Relaxed structures from a DFT study of these cases:
- diethylzinc adsorbed on bare Mo(110)
- the reaction ZnEt2 → ZnEt* + Et* (ZnEt2 = diethylzinc) on bare Mo(110)
- the reaction ZnEt2 → C4H9Zn* + H* (by C-H scission; ZnEt2 = diethylzinc) on bare Mo(110)
- the reaction ZnEt2 → ZnC2H5* + C2H5* (ZnEt2 = diethylzinc) on bare Mo(110)

They can include metastable forms and reference structures, such as a clean host or a free molecule. Learned potentials proposed many of the starting structures, and made any amorphous part.

A slab (C4H10Mo64Zn), relaxed in r2SCAN+rVV10 with the first 32 atoms held:
79
Lattice="10.8912 0 0 -3.6304 10.2683 0 0 0 30" pbc="T T F"
Mo 0.908 1.284 6
Mo 3.63 1.284 6
Mo 6.353 1.284 6
Mo 9.076 1.284 6
Mo 0 3.851 6
Mo 2.723 3.851 6
Mo 5.446 3.851 6
Mo 8.168 3.851 6
Mo -0.908 6.418 6
Mo 1.815 6.418 6
Mo 4.538 6.418 6
Mo 7.261 6.418 6
Mo -1.815 8.985 6
Mo 0.908 8.985 6
Mo 3.63 8.985 6
Mo 6.353 8.985 6
Mo 0 0 8.223
Mo 2.723 0 8.223
Mo 5.446 0 8.223
Mo 8.168 0 8.223
Mo -0.908 2.567 8.223
Mo 1.815 2.567 8.223
Mo 4.538 2.567 8.223
Mo 7.261 2.567 8.223
Mo -1.815 5.134 8.223
Mo 0.908 5.134 8.223
Mo 3.63 5.134 8.223
Mo 6.353 5.134 8.223
Mo -2.723 7.701 8.223
Mo 0 7.701 8.223
Mo 2.723 7.701 8.223
Mo 5.446 7.701 8.223
Mo 0.911 1.272 10.445
Mo 6.351 1.284 10.448
Mo 9.068 1.286 10.448
Mo 8.173 3.849 10.449
Mo 2.726 3.866 10.444
Mo 1.815 6.421 10.449
Mo 4.543 6.424 10.444
Mo 3.609 1.297 10.471
Mo 0.018 3.836 10.465
Mo 5.447 3.848 10.455
Mo -0.903 6.414 10.45
Mo 7.268 6.416 10.459
Mo -1.807 8.976 10.455
Mo 0.898 8.992 10.454
Mo 3.626 8.988 10.454
Mo 6.35 8.984 10.459
Mo 7.23 10.248 12.538
Mo 5.459 0.005 12.582
Mo 8.153 0.001 12.593
Mo 4.549 2.577 12.569
Mo 7.263 2.565 12.589
Mo 9.956 2.56 12.577
Mo -1.808 5.136 12.591
Mo 0.912 5.126 12.592
Mo 6.369 5.133 12.585
Mo 3.656 5.174 12.603
Mo 0.001 7.69 12.58
Mo 2.714 7.711 12.582
Mo 5.446 7.701 12.58
Mo 8.168 7.684 12.59
Mo -0.904 10.247 12.63
Mo 1.8 2.548 12.742
Zn 2.749 3.953 14.691
H -1.442 10.163 14.715
H 0.633 1.842 15.043
C 1.715 2.026 15.051
C 2.471 0.748 15.387
H 3.555 0.877 15.355
H 4.178 5.866 15.684
H 1.809 2.687 15.943
H 5.585 3.779 15.964
C 3.749 4.944 16.084
H 2.208 0.337 16.37
C 4.828 4.06 16.702
H 2.99 5.241 16.816
H 4.418 3.132 17.112
H 5.347 4.572 17.521

A slab (C4H10Mo64Zn), relaxed in r2SCAN+rVV10 with the first 32 atoms held:
79
Lattice="10.8912 0 0 -3.6304 10.2683 0 0 0 30" pbc="T T F"
Mo 0.908 1.284 6
Mo 3.63 1.284 6
Mo 6.353 1.284 6
Mo 9.076 1.284 6
Mo 0 3.851 6
Mo 2.723 3.851 6
Mo 5.446 3.851 6
Mo 8.168 3.851 6
Mo -0.908 6.418 6
Mo 1.815 6.418 6
Mo 4.538 6.418 6
Mo 7.261 6.418 6
Mo -1.815 8.985 6
Mo 0.908 8.985 6
Mo 3.63 8.985 6
Mo 6.353 8.985 6
Mo 0 0 8.223
Mo 2.723 0 8.223
Mo 5.446 0 8.223
Mo 8.168 0 8.223
Mo -0.908 2.567 8.223
Mo 1.815 2.567 8.223
Mo 4.538 2.567 8.223
Mo 7.261 2.567 8.223
Mo -1.815 5.134 8.223
Mo 0.908 5.134 8.223
Mo 3.63 5.134 8.223
Mo 6.353 5.134 8.223
Mo -2.723 7.701 8.223
Mo 0 7.701 8.223
Mo 2.723 7.701 8.223
Mo 5.446 7.701 8.223
Mo 9.074 1.287 10.448
Mo 5.455 3.849 10.443
Mo -0.005 3.853 10.442
Mo 8.179 3.854 10.445
Mo 7.264 6.429 10.448
Mo -1.814 8.978 10.447
Mo 3.636 8.977 10.443
Mo 0.917 1.274 10.465
Mo 3.622 1.281 10.454
Mo 6.354 1.281 10.454
Mo 2.73 3.845 10.465
Mo -0.906 6.415 10.456
Mo 1.817 6.41 10.45
Mo 4.532 6.417 10.454
Mo 0.896 8.984 10.463
Mo 6.351 8.988 10.455
Mo 1.742 2.59 12.602
Mo 7.236 2.56 12.615
Mo 9.967 2.562 12.59
Mo 0.909 5.121 12.593
Mo 3.631 5.133 12.594
Mo 9.076 5.116 12.59
Mo 6.356 5.154 12.568
Mo 0.01 7.691 12.567
Mo 2.725 7.699 12.593
Mo 5.443 7.695 12.598
Mo 8.165 7.704 12.574
Mo 1.895 10.225 12.559
Mo 4.546 10.265 12.598
Mo 7.244 10.259 12.583
Mo 2.725 0.04 12.71
Mo 4.544 2.525 12.67
C 2.962 1.677 14.344
H 3.921 2.24 14.607
H -0.577 9.675 14.593
H 2.161 2.366 14.722
Zn 5.915 3.678 14.777
C 2.943 0.401 15.17
H 2.019 0.288 15.734
H 3.807 0.338 15.835
H 6.146 6.192 16.566
C 5.791 4.043 16.702
H 7.607 5.249 16.813
H 4.731 4.127 16.965
C 6.549 5.315 17.08
H 6.189 3.174 17.235
H 6.498 5.515 18.156

A slab (C4H10Mo64Zn), relaxed in r2SCAN+rVV10 with the first 32 atoms held:
79
Lattice="10.8912 0 0 -3.6304 10.2683 0 0 0 30" pbc="T T F"
Mo 0.908 1.284 6
Mo 3.63 1.284 6
Mo 6.353 1.284 6
Mo 9.076 1.284 6
Mo 0 3.851 6
Mo 2.723 3.851 6
Mo 5.446 3.851 6
Mo 8.168 3.851 6
Mo -0.908 6.418 6
Mo 1.815 6.418 6
Mo 4.538 6.418 6
Mo 7.261 6.418 6
Mo -1.815 8.985 6
Mo 0.908 8.985 6
Mo 3.63 8.985 6
Mo 6.353 8.985 6
Mo 0 0 8.223
Mo 2.723 0 8.223
Mo 5.446 0 8.223
Mo 8.168 0 8.223
Mo -0.908 2.567 8.223
Mo 1.815 2.567 8.223
Mo 4.538 2.567 8.223
Mo 7.261 2.567 8.223
Mo -1.815 5.134 8.223
Mo 0.908 5.134 8.223
Mo 3.63 5.134 8.223
Mo 6.353 5.134 8.223
Mo -2.723 7.701 8.223
Mo 0 7.701 8.223
Mo 2.723 7.701 8.223
Mo 5.446 7.701 8.223
Mo 3.63 1.28 10.447
Mo 6.353 1.287 10.446
Mo 2.721 3.847 10.447
Mo 3.632 8.988 10.446
Mo 0.906 1.287 10.457
Mo 9.077 1.28 10.457
Mo -0.002 3.855 10.454
Mo 5.442 3.856 10.452
Mo 8.171 3.85 10.453
Mo -0.908 6.42 10.46
Mo 1.828 6.41 10.469
Mo 4.525 6.425 10.468
Mo 7.261 6.415 10.46
Mo -1.818 8.985 10.453
Mo 0.911 8.98 10.452
Mo 6.355 8.98 10.454
Mo 2.71 0 12.585
Mo 5.428 0.032 12.565
Mo 8.185 0.015 12.567
Mo 4.556 2.534 12.566
Mo -0.909 2.578 12.596
Mo 1.798 2.551 12.568
Mo 7.273 2.568 12.586
Mo -1.801 5.126 12.594
Mo 0.898 5.125 12.587
Mo 6.38 5.136 12.577
Mo -0.027 7.699 12.579
Mo 5.454 7.71 12.588
Mo 8.154 7.708 12.593
Mo 7.263 10.258 12.596
Mo 3.626 5.086 12.666
Mo 2.727 7.748 12.665
H 4.022 3.897 14.506
H 2.339 8.941 14.513
Zn 3.157 6.41 14.876
H 6.088 5.313 15.21
H 0.24 7.54 15.173
C 3.998 4.675 15.32
C 2.336 8.155 15.319
C 5.397 4.816 15.908
C 0.926 8.03 15.882
H 3.293 4.217 16.023
H 3.037 8.595 16.038
H 0.49 9.004 16.125
H 5.838 3.845 16.155
H 5.393 5.427 16.813
H 0.907 7.415 16.786

A slab (C4H10Mo64Zn), relaxed in r2SCAN+rVV10 with the first 32 atoms held:
79
Lattice="10.8912 0 0 -3.6304 10.2683 0 0 0 30" pbc="T T F"
Mo 0.908 1.284 6
Mo 3.63 1.284 6
Mo 6.353 1.284 6
Mo 9.076 1.284 6
Mo 0 3.851 6
Mo 2.723 3.851 6
Mo 5.446 3.851 6
Mo 8.168 3.851 6
Mo -0.908 6.418 6
Mo 1.815 6.418 6
Mo 4.538 6.418 6
Mo 7.261 6.418 6
Mo -1.815 8.985 6
Mo 0.908 8.985 6
Mo 3.63 8.985 6
Mo 6.353 8.985 6
Mo 0 0 8.223
Mo 2.723 0 8.223
Mo 5.446 0 8.223
Mo 8.168 0 8.223
Mo -0.908 2.567 8.223
Mo 1.815 2.567 8.223
Mo 4.538 2.567 8.223
Mo 7.261 2.567 8.223
Mo -1.815 5.134 8.223
Mo 0.908 5.134 8.223
Mo 3.63 5.134 8.223
Mo 6.353 5.134 8.223
Mo -2.723 7.701 8.223
Mo 0 7.701 8.223
Mo 2.723 7.701 8.223
Mo 5.446 7.701 8.223
Mo 3.629 1.278 10.442
Mo 9.072 1.285 10.446
Mo 0 3.851 10.446
Mo 1.819 6.417 10.446
Mo 7.263 6.423 10.442
Mo 3.631 8.984 10.449
Mo 0.898 1.285 10.453
Mo 6.34 1.29 10.462
Mo 2.734 3.843 10.461
Mo 5.445 3.85 10.458
Mo 8.157 3.858 10.461
Mo -0.898 6.417 10.453
Mo 4.552 6.411 10.462
Mo -1.815 8.985 10.461
Mo 0.913 8.98 10.455
Mo 6.348 8.989 10.455
Mo 8.171 0.006 12.585
Mo 10.879 0.007 12.592
Mo 1.784 2.562 12.569
Mo 7.271 2.565 12.569
Mo 9.98 2.564 12.59
Mo -1.783 5.138 12.569
Mo 0.911 5.137 12.591
Mo 3.62 5.136 12.57
Mo -2.71 7.719 12.562
Mo 0.012 7.693 12.592
Mo 2.721 7.695 12.585
Mo 5.442 7.718 12.586
Mo -0.921 10.25 12.562
Mo 1.819 10.251 12.586
Mo 4.508 2.528 12.692
Mo 6.383 5.173 12.694
Zn 5.447 3.849 14.68
H 3.484 1.906 14.767
H 7.415 5.792 14.767
H 5.52 0.497 15.24
H 5.395 7.213 15.239
C 4.326 2.318 15.354
C 6.57 5.38 15.351
C 5.109 1.18 15.997
C 5.789 6.519 15.995
H 3.809 2.931 16.105
H 7.085 4.764 16.102
H 5.968 1.537 16.571
H 4.918 6.164 16.553
H 4.482 0.58 16.664
H 6.412 7.107 16.677

A slab (C4H10Mo64Zn), relaxed in r2SCAN+rVV10 with the first 32 atoms held:
79
Lattice="10.8912 0 0 -3.6304 10.2683 0 0 0 30" pbc="T T F"
Mo 0.908 1.284 6
Mo 3.63 1.284 6
Mo 6.353 1.284 6
Mo 9.076 1.284 6
Mo 0 3.851 6
Mo 2.723 3.851 6
Mo 5.446 3.851 6
Mo 8.168 3.851 6
Mo -0.908 6.418 6
Mo 1.815 6.418 6
Mo 4.538 6.418 6
Mo 7.261 6.418 6
Mo -1.815 8.985 6
Mo 0.908 8.985 6
Mo 3.63 8.985 6
Mo 6.353 8.985 6
Mo 0 0 8.223
Mo 2.723 0 8.223
Mo 5.446 0 8.223
Mo 8.168 0 8.223
Mo -0.908 2.567 8.223
Mo 1.815 2.567 8.223
Mo 4.538 2.567 8.223
Mo 7.261 2.567 8.223
Mo -1.815 5.134 8.223
Mo 0.908 5.134 8.223
Mo 3.63 5.134 8.223
Mo 6.353 5.134 8.223
Mo -2.723 7.701 8.223
Mo 0 7.701 8.223
Mo 2.723 7.701 8.223
Mo 5.446 7.701 8.223
Mo 0.912 1.27 10.448
Mo 6.364 1.286 10.433
Mo 8.171 3.851 10.444
Mo -0.917 6.416 10.432
Mo 0.907 8.983 10.445
Mo 3.625 1.285 10.452
Mo 9.084 1.286 10.46
Mo 0.005 3.845 10.464
Mo 2.721 3.855 10.455
Mo 5.437 3.861 10.463
Mo 1.831 6.403 10.464
Mo 4.54 6.425 10.455
Mo 7.26 6.419 10.457
Mo -1.82 8.987 10.456
Mo 3.639 8.982 10.45
Mo 6.352 8.982 10.464
Mo 0.005 0.01 12.595
Mo 2.732 0.014 12.609
Mo 5.459 0.02 12.577
Mo 4.596 2.518 12.565
Mo 1.862 2.565 12.627
Mo 7.261 2.558 12.583
Mo 9.972 2.578 12.577
Mo -1.801 5.141 12.583
Mo 6.367 5.123 12.568
Mo 0.866 5.179 12.608
Mo -2.72 7.711 12.588
Mo -0.007 7.69 12.592
Mo 2.703 7.726 12.62
Mo 5.434 7.693 12.589
Mo 4.553 10.248 12.595
Mo 3.596 5.12 12.717
C 2.117 4.278 14.35
H 1.906 3.202 14.629
H 4.267 5.04 14.609
H 1.197 4.818 14.708
Zn 1.105 8.862 14.754
C 3.302 4.76 15.176
H 3.68 3.975 15.833
H 3.062 5.655 15.751
H 2.953 0.615 16.232
H 4.586 1.263 16.285
C 0.854 9.382 16.633
C 3.917 0.528 16.742
H 0.183 8.652 17.095
H 1.82 9.304 17.141
H 3.763 0.829 17.785

A slab (C4H10Mo64Zn), relaxed in r2SCAN+rVV10 with the first 32 atoms held:
79
Lattice="10.8912 0 0 -3.6304 10.2683 0 0 0 30" pbc="T T F"
Mo 0.908 1.284 6
Mo 3.63 1.284 6
Mo 6.353 1.284 6
Mo 9.076 1.284 6
Mo 0 3.851 6
Mo 2.723 3.851 6
Mo 5.446 3.851 6
Mo 8.168 3.851 6
Mo -0.908 6.418 6
Mo 1.815 6.418 6
Mo 4.538 6.418 6
Mo 7.261 6.418 6
Mo -1.815 8.985 6
Mo 0.908 8.985 6
Mo 3.63 8.985 6
Mo 6.353 8.985 6
Mo 0 0 8.223
Mo 2.723 0 8.223
Mo 5.446 0 8.223
Mo 8.168 0 8.223
Mo -0.908 2.567 8.223
Mo 1.815 2.567 8.223
Mo 4.538 2.567 8.223
Mo 7.261 2.567 8.223
Mo -1.815 5.134 8.223
Mo 0.908 5.134 8.223
Mo 3.63 5.134 8.223
Mo 6.353 5.134 8.223
Mo -2.723 7.701 8.223
Mo 0 7.701 8.223
Mo 2.723 7.701 8.223
Mo 5.446 7.701 8.223
Mo 0.902 1.282 10.448
Mo 6.358 1.28 10.442
Mo 8.161 3.85 10.449
Mo -0.917 6.42 10.443
Mo 4.533 6.425 10.444
Mo 0.912 8.984 10.448
Mo 3.63 8.995 10.447
Mo 6.364 8.992 10.448
Mo 3.62 1.29 10.465
Mo 9.073 1.285 10.456
Mo 0.003 3.839 10.463
Mo 2.724 3.844 10.455
Mo 5.44 3.855 10.463
Mo 1.81 6.419 10.452
Mo 7.262 6.412 10.455
Mo -1.811 8.983 10.455
Mo 4.583 2.506 12.601
Mo 7.247 2.565 12.592
Mo 9.969 2.574 12.568
Mo 6.357 5.131 12.594
Mo 9.074 5.136 12.592
Mo 0.841 5.195 12.559
Mo -0.003 7.707 12.597
Mo 2.733 7.68 12.619
Mo 5.462 7.709 12.573
Mo 8.16 7.699 12.6
Mo -0.909 10.25 12.583
Mo -3.626 10.265 12.574
Mo 1.816 10.253 12.591
Mo 4.523 10.266 12.591
Mo 1.848 2.578 12.71
Mo 3.584 5.12 12.656
C 3.321 3.355 14.345
H 1.151 2.672 14.594
H 3.533 4.441 14.612
H 4.237 2.822 14.717
Zn 4.22 6.8 14.776
C 2.125 2.906 15.17
H 2.332 1.999 15.735
H 1.773 3.698 15.833
H 5.79 4.504 16.083
H 6.784 5.936 16.28
C 4.66 6.299 16.626
C 5.907 5.417 16.677
H 3.794 5.783 17.055
H 4.801 7.213 17.209
H 6.15 5.103 17.699

A slab (C4H10Mo64Zn), relaxed in r2SCAN+rVV10 with the first 32 atoms held:
79
Lattice="10.8912 0 0 -3.6304 10.2683 0 0 0 30" pbc="T T F"
Mo 0.908 1.284 6
Mo 3.63 1.284 6
Mo 6.353 1.284 6
Mo 9.076 1.284 6
Mo 0 3.851 6
Mo 2.723 3.851 6
Mo 5.446 3.851 6
Mo 8.168 3.851 6
Mo -0.908 6.418 6
Mo 1.815 6.418 6
Mo 4.538 6.418 6
Mo 7.261 6.418 6
Mo -1.815 8.985 6
Mo 0.908 8.985 6
Mo 3.63 8.985 6
Mo 6.353 8.985 6
Mo 0 0 8.223
Mo 2.723 0 8.223
Mo 5.446 0 8.223
Mo 8.168 0 8.223
Mo -0.908 2.567 8.223
Mo 1.815 2.567 8.223
Mo 4.538 2.567 8.223
Mo 7.261 2.567 8.223
Mo -1.815 5.134 8.223
Mo 0.908 5.134 8.223
Mo 3.63 5.134 8.223
Mo 6.353 5.134 8.223
Mo -2.723 7.701 8.223
Mo 0 7.701 8.223
Mo 2.723 7.701 8.223
Mo 5.446 7.701 8.223
Mo 0.906 1.278 10.443
Mo 6.351 1.284 10.443
Mo 8.167 3.852 10.448
Mo -0.904 6.414 10.449
Mo 4.543 6.421 10.443
Mo 0.906 8.984 10.447
Mo 3.616 1.291 10.461
Mo 9.069 1.286 10.452
Mo 0.01 3.843 10.461
Mo 2.72 3.853 10.458
Mo 5.433 3.861 10.462
Mo 1.826 6.41 10.461
Mo 7.269 6.415 10.456
Mo -1.809 8.977 10.456
Mo 3.626 8.991 10.452
Mo 6.353 8.986 10.46
Mo 5.45 0.005 12.586
Mo 8.156 0.008 12.591
Mo 4.549 2.56 12.555
Mo 7.259 2.561 12.586
Mo 9.954 2.564 12.571
Mo -1.81 5.135 12.589
Mo 0.901 5.139 12.581
Mo 6.373 5.135 12.588
Mo -2.714 7.694 12.591
Mo 0.002 7.693 12.588
Mo 2.716 7.731 12.572
Mo 5.456 7.721 12.56
Mo -0.903 10.25 12.586
Mo 7.247 10.249 12.56
Mo 1.785 2.532 12.694
Mo 3.656 5.177 12.696
H 0.81 1.901 14.742
Zn 2.831 3.776 14.686
H 3.919 6.307 14.743
H 2.846 0.432 15.151
H 5.986 4.88 15.153
C 1.671 2.265 15.338
C 3.866 5.374 15.34
C 2.411 1.073 15.933
C 5.237 5.076 15.935
H 1.177 2.863 16.115
H 3.136 5.64 16.117
H 1.751 0.439 16.534
H 5.613 5.91 16.536
H 3.254 1.38 16.559
H 5.23 4.18 16.561

A slab (C4H10Mo64Zn), relaxed in r2SCAN+rVV10 with the first 32 atoms held:
79
Lattice="10.8912 0 0 -3.6304 10.2683 0 0 0 30" pbc="T T F"
Mo 0.908 1.284 6
Mo 3.63 1.284 6
Mo 6.353 1.284 6
Mo 9.076 1.284 6
Mo 0 3.851 6
Mo 2.723 3.851 6
Mo 5.446 3.851 6
Mo 8.168 3.851 6
Mo -0.908 6.418 6
Mo 1.815 6.418 6
Mo 4.538 6.418 6
Mo 7.261 6.418 6
Mo -1.815 8.985 6
Mo 0.908 8.985 6
Mo 3.63 8.985 6
Mo 6.353 8.985 6
Mo 0 0 8.223
Mo 2.723 0 8.223
Mo 5.446 0 8.223
Mo 8.168 0 8.223
Mo -0.908 2.567 8.223
Mo 1.815 2.567 8.223
Mo 4.538 2.567 8.223
Mo 7.261 2.567 8.223
Mo -1.815 5.134 8.223
Mo 0.908 5.134 8.223
Mo 3.63 5.134 8.223
Mo 6.353 5.134 8.223
Mo -2.723 7.701 8.223
Mo 0 7.701 8.223
Mo 2.723 7.701 8.223
Mo 5.446 7.701 8.223
Mo 6.353 1.28 10.446
Mo 9.08 1.282 10.448
Mo 0 3.849 10.44
Mo 5.451 3.852 10.439
Mo -0.904 6.421 10.445
Mo 1.816 6.414 10.446
Mo -1.817 8.981 10.448
Mo 3.637 8.975 10.444
Mo 0.917 1.276 10.469
Mo 3.624 1.284 10.457
Mo 2.727 3.846 10.463
Mo 8.167 3.853 10.451
Mo 4.541 6.411 10.461
Mo 7.258 6.427 10.457
Mo 0.896 8.988 10.46
Mo 6.354 8.986 10.457
Mo 4.548 2.538 12.629
Mo 7.233 2.536 12.59
Mo 1.751 2.595 12.603
Mo 9.969 2.571 12.606
Mo 0.914 5.121 12.597
Mo 3.62 5.142 12.576
Mo 6.368 5.112 12.621
Mo -1.798 5.155 12.577
Mo 0.008 7.687 12.561
Mo 2.721 7.701 12.596
Mo 5.451 7.691 12.593
Mo 8.16 7.71 12.592
Mo 1.891 10.231 12.553
Mo 4.55 10.265 12.601
Mo 7.251 10.261 12.584
Mo 2.728 0.032 12.717
C 3.019 1.72 14.352
H 3.96 2.28 14.633
H -0.577 9.704 14.601
H 2.201 2.402 14.711
Zn 7.996 3.971 14.738
C 2.967 0.437 15.171
H 2.04 0.349 15.737
H 3.828 0.351 15.835
H 9.92 2.047 16.189
H -0.201 3.629 16.211
C 8.545 3.688 16.604
C -0.975 3.021 16.689
H 7.776 3.076 17.085
H 8.547 4.661 17.104
H -0.664 2.854 17.727
